Relaxed structures: Sc2HfZrRh12

In Sc2HfZrRh12, every Sc atom was replaced by Ti or Y. Each began in the structure of Sc2HfZrRh12, and the atoms and the lattice relaxed within its symmetry.

Ti2HfZrRh12 (I4/mmm), relaxed in PBEsol (Quantum ESPRESSO):
{"group": "I4/mmm", "cell": {"a": 7.721, "c": 7.676}, "sites": [["Hf", "2a", 0, 0, 0], ["Rh", "8h", 0.2494, 0.2494, 0], ["Rh", "16n", 0, 0.2566, 0.2493], ["Ti", "4c", 0, 0.5, 0], ["Zr", "2b", 0, 0, 0.5]]}

Y2HfZrRh12 (I4/mmm), relaxed in PBEsol (Quantum ESPRESSO):
{"group": "I4/mmm", "cell": {"a": 7.911, "c": 7.847}, "sites": [["Hf", "2a", 0, 0, 0], ["Rh", "8h", 0.2491, 0.2491, 0], ["Rh", "16n", 0, 0.2413, 0.2491], ["Y", "4c", 0, 0.5, 0], ["Zr", "2b", 0, 0, 0.5]]}

Ti2HfZrRh12 (I4/mmm), held on the lattice of Sc2HfZrRh12, relaxed in r2SCAN (VASP):
{"group": "I4/mmm", "cell": {"a": 7.828, "c": 7.825}, "sites": [["Hf", "2a", 0, 0, 0], ["Rh", "8h", 0.249, 0.249, 0], ["Rh", "16n", 0, 0.2565, 0.2489], ["Ti", "4c", 0, 0.5, 0], ["Zr", "2b", 0, 0, 0.5]]}

Ti2HfZrRh12 (I4/mmm), held on the lattice of Sc2HfZrRh12, relaxed in PBEsol (Quantum ESPRESSO):
{"group": "I4/mmm", "cell": {"a": 7.777, "c": 7.773}, "sites": [["Hf", "2a", 0, 0, 0], ["Rh", "8h", 0.2493, 0.2493, 0], ["Rh", "16n", 0, 0.2568, 0.2493], ["Ti", "4c", 0, 0.5, 0], ["Zr", "2b", 0, 0, 0.5]]}
